Relaxed structures from a DFT study of self-trapped holes (a peroxide at charge +2) in amorphous In-Ga-Zn oxide (In:Ga:Zn = 1:3:2)

They can include metastable forms and reference structures, such as a clean host or a free molecule. Learned potentials proposed many of the starting structures, and made any amorphous part.

A periodic cell (Ga36In12O96Zn24, charge +2), relaxed in r2SCAN:
168
Lattice="12.7676 0 0 0 12.7676 0 0 0 12.7676" pbc="T T T"
In 2.968 2.352 0.019
O 8.808 6.384 0.165
O 11.384 0.239 0.399
O 3.575 4.403 0.355
Ga 8.924 3.906 0.502
Ga 7.236 7.366 0.461
In 12.393 4.316 0.576
O 5.719 6.272 0.593
O 4.302 8.988 0.77
O 7.222 9.378 0.823
Zn 9.48 0.278 1.005
O 0.49 8.47 0.98
Ga 2.386 9.106 1.109
Ga 11.748 9.488 1.082
Ga 8.847 10.202 1.1
O 6.483 0.853 1.205
Ga 12.574 1.34 1.245
O 11.58 6.296 1.242
O 8.969 2.092 1.331
O 10.039 8.818 1.329
O 6.711 3.837 1.434
O 2.519 7.204 1.431
Zn 2.445 12.21 1.555
O 1.216 5.123 1.706
Ga 5.353 12.324 1.69
Zn 4.404 7.029 1.901
Ga 0.533 6.877 1.995
Zn 5.645 9.562 1.983
Ga 7.271 2.225 2.068
O 2.707 2.572 2.107
O 11.917 2.846 2.098
In 9.634 6.655 2.185
O 9.412 4.501 2.274
O 0.888 0.364 2.412
O 7.526 7.063 2.399
O 2.297 10.467 2.411
Ga 2.74 4.347 2.479
O 9.004 11.482 2.465
Zn 6.34 5.272 2.623
O 11.871 10.285 2.745
O 3.95 0.093 2.779
O 4.263 5.31 3.015
O 5.835 11.154 3.09
Ga 10.548 3.39 3.209
O 5.237 8.226 3.341
Zn 2.046 1.616 3.6
In 0.761 11.285 3.62
O 0.193 7.511 3.738
Zn 10.413 11.33 3.794
O 7.009 1.947 3.88
Zn 11.338 8.581 3.879
Zn 7.606 11.01 3.918
Ga 6.885 7.624 4.117
O 10.06 1.877 4.207
O 1.937 4.603 4.215
O 9.976 7.206 4.157
Ga 4.195 11.855 4.337
O 6.659 5.79 4.499
O 11.415 4.382 4.559
O 7.796 9.179 4.568
Zn 3.463 5.795 4.7
O 11.958 12.198 4.748
O 2.906 7.637 4.753
Ga 8.426 1.388 4.893
Zn 5.331 1.8 4.851
Ga 4.374 8.665 4.94
O 0.623 2.119 5.008
Ga 0.412 4.01 4.962
O 2.349 12.314 4.969
O 8.606 12.265 5.05
O 3.463 2.238 5.201
Ga 1.193 8.05 5.175
O 10.675 9.885 5.179
Zn 10.077 5.676 5.408
O 0.918 9.916 5.407
O 3.857 10.34 5.374
In 11.543 1.266 5.591
O 5.329 12.716 5.56
O 8.715 4.319 5.915
O 5.757 7.954 5.879
Ga 6.965 4.8 5.983
In 9.193 8.739 6.038
Zn 1.987 1.104 6.203
O 5.77 3.32 6.242
Ga 2.267 10.859 6.366
Ga 3.884 3.499 6.492
In 11.944 10.947 6.538
O 3.461 5.292 6.582
O 8.404 1.585 6.734
O 0.539 4.537 6.776
O 9.83 7.012 6.873
O 1.002 7.379 6.872
Ga 8.843 12.184 6.913
O 10.647 12.576 7.173
O 11.316 2.333 7.344
Ga 1.822 5.788 7.339
O 1.046 12.149 7.291
Zn 9.379 3.288 7.425
Ga 5.507 12.325 7.358
O 8.891 10.287 7.507
Zn 6.734 2.111 7.633
O 6.478 5.662 7.584
Ga 5.816 7.383 7.583
O 2.041 1.922 7.943
O 7.295 12.194 7.902
Ga 12.193 3.797 8.015
O 2.457 9.9 7.971
O 5.309 10.58 7.952
O 3.042 3.019 8.094
O 11.854 9.604 8.051
O 5.188 1.152 8.209
Zn 0.804 8.759 8.318
O 10.523 4.605 8.4
O 7.049 8.447 8.492
Ga 7.17 10.333 8.451
O 4.303 7.645 8.578
Zn 10.907 0.931 8.838
Ga 4.047 9.482 8.813
O 7.613 3.284 8.925
In 10.108 6.644 8.857
O 1.879 5.77 9.145
Zn 10.302 9.998 9.099
Ga 1.313 12.349 9.128
Ga 6.908 4.978 9.292
In 3.901 1.768 9.699
O 3.053 12.55 9.727
O 12.64 3.708 9.786
Zn 3.761 6.061 9.755
O 8.234 6.114 9.822
O 12.737 0.794 9.911
O 9.579 8.432 9.935
O 10.206 11.871 9.943
O 10.013 2.166 10.057
Ga 7.822 7.92 10.119
O 0.769 8.143 10.173
O 0.568 11.085 10.228
O 5.352 4.964 10.254
O 7.482 10.567 10.287
Zn 10.769 3.98 10.389
O 11.453 6.222 10.435
Ga 0.576 6.296 10.373
Ga 8.268 2.418 10.489
O 4.449 9.818 10.591
Ga 0.674 2.357 10.684
O 7.605 0.735 10.848
O 2.433 2.656 10.786
Ga 8.573 11.937 10.828
Ga 0.648 9.553 11.293
O 3.276 6.848 11.432
In 11.786 12.085 11.351
O 6.622 8.063 11.491
In 3.436 11.448 11.495
O 4.929 2.234 11.621
O 7.762 3.631 11.789
Zn 4.559 8.148 11.764
Zn 6.32 10.116 11.806
O 0.866 5.457 11.954
Zn 6.115 0.793 12.056
Zn 10.558 6.384 12.134
O 11.844 10.13 12.141
O 10.532 4.231 12.306
In 5.629 4.331 12.306
O 2.091 10.064 12.3
O 0.512 2.408 12.594
O 8.981 11.555 12.585
O 5.333 11.692 12.633
O 2.771 0.258 12.689
Ga 2.479 5.873 12.75

A periodic cell (Ga36In12O96Zn24, charge +2), relaxed in HSE06:
168
Lattice="12.7676 0 0 0 12.7676 0 0 0 12.7676" pbc="T T T"
In 2.98 2.352 0.01
O 8.838 6.486 0.146
O 3.563 4.406 0.337
O 11.389 0.25 0.382
Ga 9.009 3.806 0.49
Ga 7.237 7.375 0.458
In 12.412 4.323 0.567
O 5.733 6.269 0.596
O 4.299 8.982 0.784
O 7.23 9.374 0.829
Zn 9.486 0.248 1.021
O 0.49 8.479 0.986
Ga 2.383 9.114 1.113
Ga 11.764 9.508 1.093
Ga 8.855 10.19 1.105
O 6.527 0.803 1.215
Ga 12.574 1.349 1.231
O 11.585 6.288 1.237
O 8.959 2.064 1.349
O 2.509 7.209 1.416
O 10.067 8.839 1.367
O 6.581 3.781 1.466
Zn 2.45 12.245 1.576
O 1.218 5.134 1.69
Ga 5.37 12.306 1.699
Zn 4.397 7.034 1.891
Ga 0.53 6.883 1.988
Zn 5.655 9.545 1.99
Ga 7.247 2.216 2.068
O 2.704 2.578 2.089
O 11.897 2.852 2.07
O 9.407 4.481 2.236
In 9.627 6.643 2.16
O 0.878 0.383 2.415
O 7.526 7.047 2.398
O 2.28 10.483 2.4
Ga 2.74 4.352 2.456
O 9.014 11.466 2.47
Zn 6.323 5.266 2.619
O 3.974 0.081 2.782
O 11.894 10.305 2.751
O 4.237 5.325 3.007
O 5.843 11.139 3.095
Ga 10.547 3.391 3.204
O 5.243 8.216 3.349
Zn 2.019 1.662 3.597
In 0.771 11.298 3.627
O 0.199 7.519 3.732
Zn 10.431 11.318 3.792
O 7.01 1.936 3.882
Zn 11.329 8.57 3.864
Zn 7.615 10.991 3.922
O 9.981 7.184 4.122
Ga 6.889 7.609 4.113
O 10.056 1.889 4.219
O 1.912 4.584 4.188
Ga 4.194 11.855 4.346
O 11.408 4.382 4.547
O 6.653 5.785 4.501
O 7.804 9.155 4.582
Zn 3.413 5.798 4.685
O 2.904 7.648 4.763
O 11.965 12.204 4.758
Ga 8.422 1.382 4.894
Zn 5.326 1.802 4.855
Ga 4.38 8.661 4.941
O 0.604 2.124 5.014
Ga 0.398 4.013 4.963
O 2.35 12.303 4.972
O 8.604 12.265 5.052
O 3.452 2.243 5.199
Ga 1.191 8.062 5.17
O 10.684 9.876 5.178
Zn 10.063 5.687 5.404
O 0.918 9.922 5.405
O 3.856 10.335 5.366
In 11.532 1.265 5.588
O 5.309 12.722 5.576
O 8.697 4.344 5.938
O 5.753 7.951 5.885
Ga 6.946 4.806 5.991
In 9.202 8.75 6.043
Zn 1.982 1.1 6.198
O 5.755 3.323 6.25
Ga 2.269 10.854 6.364
Ga 3.871 3.495 6.494
In 11.949 10.955 6.53
O 3.422 5.273 6.565
O 8.393 1.591 6.729
O 0.52 4.547 6.77
O 9.847 7.036 6.871
O 0.998 7.385 6.862
Ga 8.848 12.177 6.906
O 10.645 12.575 7.167
O 11.313 2.33 7.333
Ga 1.804 5.794 7.336
O 1.059 12.143 7.296
Zn 9.377 3.287 7.419
Ga 5.518 12.324 7.365
O 8.893 10.285 7.503
Zn 6.729 2.122 7.641
O 6.454 5.663 7.593
Ga 5.821 7.395 7.589
O 2.047 1.935 7.934
O 7.304 12.183 7.889
Ga 12.185 3.793 8.005
O 11.868 9.64 8.048
O 2.47 9.899 7.967
O 5.317 10.584 7.961
O 3.067 2.966 8.094
O 5.209 1.131 8.244
Zn 0.805 8.768 8.313
O 10.525 4.609 8.386
O 7.051 8.452 8.499
Ga 7.176 10.334 8.455
O 4.316 7.656 8.59
Zn 10.912 0.933 8.84
In 10.091 6.635 8.848
Ga 4.054 9.49 8.819
O 7.587 3.287 8.952
O 1.87 5.782 9.137
Zn 10.305 9.995 9.093
Ga 1.316 12.348 9.13
Ga 6.892 4.983 9.296
In 3.913 1.749 9.716
O 3.047 12.552 9.745
O 12.643 3.687 9.768
Zn 3.761 6.066 9.761
O 8.224 6.117 9.809
O 12.739 0.789 9.915
O 9.575 8.422 9.914
O 9.996 2.182 10.033
O 10.213 11.871 9.959
Ga 7.822 7.919 10.123
O 0.753 8.154 10.173
O 0.576 11.096 10.243
O 5.36 4.967 10.286
O 7.491 10.578 10.285
Zn 10.781 3.979 10.371
O 11.451 6.22 10.411
Ga 0.572 6.31 10.366
Ga 8.26 2.418 10.495
O 4.443 9.836 10.594
Ga 0.681 2.353 10.678
O 2.438 2.631 10.786
Ga 8.583 11.936 10.839
O 7.62 0.733 10.869
Ga 0.656 9.561 11.295
In 11.793 12.083 11.35
O 3.275 6.853 11.431
O 6.621 8.079 11.49
In 3.433 11.454 11.507
O 4.933 2.225 11.625
O 7.788 3.604 11.838
Zn 4.546 8.165 11.765
Zn 6.324 10.123 11.801
O 0.862 5.472 11.944
Zn 6.122 0.79 12.075
Zn 10.576 6.398 12.125
O 11.864 10.143 12.153
O 10.563 4.226 12.293
In 5.628 4.331 12.33
O 2.104 10.055 12.294
O 0.509 2.415 12.585
O 8.986 11.536 12.59
O 5.324 11.685 12.643
O 2.786 0.263 12.697
Ga 2.474 5.881 12.741

A periodic cell (Ga36In12O96Zn24, charge +1, net moment 1 μB), relaxed in r2SCAN:
168
Lattice="12.7676 0 0 0 12.7676 0 0 0 12.7676" pbc="T T T"
Ga 2.464 5.886 0.012
O 8.8 6.421 0.18
O 11.356 0.298 0.398
O 3.562 4.416 0.35
Ga 8.931 3.915 0.518
Ga 7.216 7.383 0.47
In 12.391 4.353 0.603
O 5.702 6.288 0.608
O 4.296 9.044 0.745
O 7.216 9.387 0.813
Zn 9.454 0.286 1.01
O 0.482 8.482 0.953
Ga 2.384 9.146 1.089
Ga 11.743 9.499 1.121
Ga 8.842 10.21 1.096
O 6.539 0.846 1.158
Ga 12.572 1.372 1.253
O 8.983 2.114 1.339
O 11.58 6.324 1.274
O 6.685 3.843 1.447
O 2.524 7.252 1.439
O 10.031 8.828 1.361
Zn 2.426 12.25 1.527
Ga 5.394 12.323 1.641
O 1.233 5.17 1.704
Zn 4.387 7.018 1.928
Ga 0.545 6.918 2.021
Zn 5.636 9.568 1.98
Ga 7.274 2.231 2.052
O 2.595 2.569 2.092
O 11.92 2.882 2.11
In 9.622 6.676 2.203
O 9.413 4.518 2.291
O 0.86 0.371 2.388
O 7.51 7.065 2.419
O 2.273 10.498 2.375
O 9.01 11.497 2.45
Ga 2.699 4.323 2.536
Zn 6.317 5.269 2.645
O 3.978 0.1 2.682
O 11.882 10.298 2.77
O 4.229 5.303 3.036
O 5.869 11.169 3.047
Ga 10.554 3.408 3.234
O 5.222 8.235 3.335
In 0.779 11.32 3.643
Zn 2.101 1.549 3.66
O 0.235 7.589 3.753
Zn 10.411 11.358 3.797
O 7.064 1.989 3.87
Zn 11.348 8.596 3.905
Zn 7.604 11.026 3.919
Ga 6.862 7.632 4.134
O 10.109 1.893 4.243
O 1.882 4.674 4.234
O 9.991 7.213 4.171
Ga 4.171 11.941 4.305
O 6.619 5.794 4.521
O 11.42 4.397 4.584
O 7.795 9.185 4.565
Zn 3.455 5.793 4.744
O 11.938 12.216 4.739
Zn 5.381 1.861 4.822
O 2.928 7.645 4.817
O 2.318 12.462 4.808
Ga 8.465 1.403 4.893
Ga 4.367 8.725 4.931
O 3.54 2.357 5.021
Ga 0.411 4.005 5.016
O 8.628 12.279 5.025
O 0.697 2.138 5.159
Ga 1.228 8.138 5.207
O 10.668 9.899 5.183
O 3.813 10.396 5.282
Zn 10.072 5.689 5.426
O 5.37 0.003 5.502
O 0.973 10.002 5.457
In 11.605 1.262 5.643
O 8.698 4.338 5.916
O 5.744 7.991 5.876
Ga 6.939 4.794 6.004
In 9.186 8.759 6.049
O 5.768 3.31 6.311
Zn 2.216 1.202 6.356
Ga 3.848 3.459 6.521
Ga 2.337 11.008 6.457
In 11.938 10.96 6.541
O 3.431 5.257 6.627
O 8.412 1.595 6.735
O 0.488 4.592 6.812
O 9.814 7.028 6.886
O 0.99 7.41 6.88
Ga 8.808 12.2 6.899
O 3.417 12.461 7.152
O 10.613 12.589 7.181
Ga 1.801 5.82 7.348
O 0.861 12.212 7.293
O 11.294 2.361 7.371
Zn 9.352 3.307 7.431
Ga 5.325 12.35 7.385
O 8.882 10.303 7.512
O 6.473 5.692 7.589
Ga 5.811 7.415 7.582
Zn 6.76 2.083 7.671
O 2.863 2.517 7.738
O 7.21 12.169 7.786
O 5.292 10.528 7.945
Ga 12.133 3.851 8.032
O 11.803 9.581 8.034
O 2.394 9.913 8.02
Zn 0.767 8.781 8.33
O 10.474 4.639 8.425
Ga 7.126 10.357 8.413
O 5.38 1.112 8.491
O 7.068 8.454 8.477
O 4.294 7.652 8.583
Zn 10.866 0.943 8.842
Ga 4.01 9.49 8.807
O 7.649 3.325 8.931
In 10.089 6.687 8.877
Zn 10.269 10.025 9.086
Ga 1.174 12.286 9.113
O 1.873 5.772 9.156
Ga 6.907 5.004 9.293
In 3.791 1.829 9.542
O 2.907 12.599 9.687
O 12.616 3.729 9.791
Zn 3.758 6.085 9.766
O 8.221 6.147 9.844
O 12.696 0.811 9.918
O 10.167 11.891 9.941
O 9.565 8.465 9.967
O 10.016 2.184 10.092
Ga 7.802 7.956 10.123
O 0.733 8.149 10.189
O 0.44 11.059 10.229
O 5.349 4.988 10.255
O 7.447 10.587 10.263
Zn 10.746 4.01 10.409
O 11.437 6.237 10.449
Ga 0.567 6.303 10.383
Ga 8.265 2.444 10.5
O 4.409 9.846 10.588
Ga 0.624 2.369 10.705
O 2.391 2.687 10.726
Ga 8.534 11.947 10.826
O 7.609 0.763 10.87
Ga 0.592 9.548 11.322
O 3.253 6.859 11.446
In 11.712 12.094 11.38
O 6.591 8.082 11.489
In 3.4 11.486 11.458
O 4.877 2.289 11.629
O 7.761 3.65 11.81
Zn 4.529 8.17 11.765
Zn 6.277 10.136 11.781
Zn 6.062 0.851 12.005
O 0.856 5.469 11.964
Zn 10.549 6.414 12.152
O 11.802 10.146 12.183
In 5.608 4.334 12.31
O 10.53 4.266 12.326
O 2.062 10.09 12.271
O 2.702 0.285 12.633
O 0.498 2.445 12.595
O 8.992 11.554 12.572
O 5.313 11.734 12.577
In 2.95 2.38 12.755

A periodic cell (Ga36In12O96Zn24, charge +1, net moment 1 μB), relaxed in HSE06:
168
Lattice="12.7676 0 0 0 12.7676 0 0 0 12.7676" pbc="T T T"
Ga 2.459 5.896 -0.001
O 8.826 6.508 0.161
O 3.546 4.422 0.338
O 11.367 0.305 0.386
Ga 9.007 3.83 0.505
Ga 7.218 7.39 0.464
In 12.408 4.358 0.595
O 5.715 6.285 0.606
O 4.293 9.03 0.762
O 7.225 9.384 0.818
Zn 9.468 0.261 1.027
O 0.479 8.489 0.96
Ga 2.38 9.152 1.092
Ga 11.755 9.517 1.132
Ga 8.848 10.201 1.101
O 6.554 0.819 1.172
Ga 12.579 1.38 1.243
O 11.583 6.319 1.265
O 8.97 2.088 1.354
O 2.511 7.255 1.424
O 10.053 8.848 1.391
O 6.576 3.799 1.473
Zn 2.429 12.275 1.547
O 1.229 5.178 1.694
Ga 5.401 12.313 1.653
Zn 4.38 7.028 1.914
Ga 0.54 6.922 2.013
Zn 5.647 9.554 1.984
Ga 7.251 2.228 2.052
O 2.603 2.574 2.072
O 11.9 2.885 2.082
In 9.615 6.666 2.177
O 9.412 4.501 2.254
O 0.855 0.388 2.396
O 7.51 7.053 2.416
O 2.254 10.509 2.365
Ga 2.701 4.328 2.505
O 9.02 11.482 2.457
Zn 6.3 5.268 2.639
O 3.991 0.089 2.7
O 11.9 10.312 2.778
O 4.208 5.32 3.025
O 5.877 11.157 3.045
Ga 10.554 3.41 3.227
O 5.228 8.227 3.342
In 0.784 11.332 3.645
Zn 2.104 1.573 3.657
O 0.238 7.592 3.747
Zn 10.427 11.342 3.799
O 7.061 1.98 3.871
Zn 11.34 8.584 3.896
Zn 7.611 11.011 3.922
O 9.994 7.192 4.136
Ga 6.867 7.621 4.129
O 10.098 1.905 4.247
O 1.867 4.648 4.207
Ga 4.168 11.939 4.321
O 6.617 5.792 4.522
O 11.412 4.392 4.574
O 7.804 9.164 4.58
Zn 3.41 5.791 4.728
Zn 5.375 1.856 4.828
O 2.924 7.65 4.824
O 11.943 12.222 4.75
O 2.314 12.442 4.821
Ga 8.456 1.398 4.892
Ga 4.372 8.715 4.931
O 3.527 2.342 5.023
Ga 0.4 4.005 5.009
O 8.624 12.279 5.031
O 0.67 2.139 5.155
Ga 1.224 8.141 5.202
O 10.678 9.89 5.187
O 3.812 10.385 5.276
Zn 10.056 5.699 5.421
O 0.969 10.003 5.452
O 5.36 12.766 5.517
In 11.585 1.267 5.632
O 8.677 4.365 5.942
O 5.741 7.99 5.882
Ga 6.917 4.804 6.011
In 9.194 8.774 6.056
O 5.748 3.316 6.313
Zn 2.164 1.194 6.353
Ga 2.333 10.995 6.44
Ga 3.825 3.441 6.516
In 11.946 10.975 6.533
O 3.395 5.231 6.611
O 8.399 1.602 6.729
O 0.476 4.593 6.803
O 9.833 7.053 6.883
O 0.989 7.411 6.872
Ga 8.814 12.199 6.897
O 3.442 12.448 7.134
O 10.614 12.591 7.177
Ga 1.785 5.819 7.345
O 0.888 12.219 7.3
O 11.291 2.358 7.358
Zn 9.347 3.308 7.428
Ga 5.362 12.348 7.39
O 8.884 10.305 7.509
O 6.449 5.697 7.598
Ga 5.814 7.43 7.587
Zn 6.749 2.105 7.674
O 2.859 2.484 7.733
O 7.231 12.169 7.798
Ga 12.128 3.844 8.02
O 11.823 9.624 8.031
O 2.409 9.918 8.01
O 5.31 10.538 7.958
Zn 0.772 8.789 8.325
O 10.48 4.643 8.409
Ga 7.14 10.359 8.426
O 5.378 1.109 8.489
O 7.071 8.46 8.485
O 4.306 7.67 8.592
Zn 10.877 0.946 8.846
Ga 4.02 9.505 8.811
In 10.074 6.676 8.866
O 7.624 3.33 8.953
O 1.864 5.785 9.149
Zn 10.277 10.024 9.082
Ga 1.181 12.279 9.124
Ga 6.891 5.011 9.297
In 3.776 1.792 9.531
O 2.907 12.584 9.7
O 12.621 3.703 9.77
Zn 3.758 6.096 9.768
O 8.213 6.149 9.829
O 12.701 0.804 9.925
O 9.565 8.455 9.942
O 10.174 11.894 9.959
O 9.998 2.201 10.067
Ga 7.806 7.955 10.127
O 0.717 8.16 10.19
O 0.443 11.065 10.244
O 5.357 4.998 10.284
O 7.461 10.598 10.268
Zn 10.761 4.008 10.392
O 11.436 6.233 10.425
Ga 0.563 6.318 10.377
Ga 8.257 2.446 10.506
O 4.407 9.865 10.591
Ga 0.633 2.363 10.702
O 2.401 2.659 10.722
Ga 8.544 11.952 10.84
O 7.619 0.764 10.889
Ga 0.599 9.555 11.328
O 3.251 6.869 11.442
In 11.719 12.091 11.382
O 6.593 8.097 11.487
In 3.397 11.494 11.47
O 4.885 2.293 11.643
Zn 4.52 8.187 11.764
Zn 6.28 10.145 11.778
O 7.787 3.629 11.85
Zn 6.068 0.854 12.026
O 0.851 5.484 11.955
Zn 10.568 6.423 12.145
O 11.821 10.159 12.197
In 5.603 4.331 12.33
O 10.56 4.26 12.314
O 2.076 10.081 12.265
O 2.722 0.289 12.647
O 0.499 2.451 12.587
O 8.997 11.543 12.579
O 5.304 11.728 12.592
In 2.968 2.377 12.746
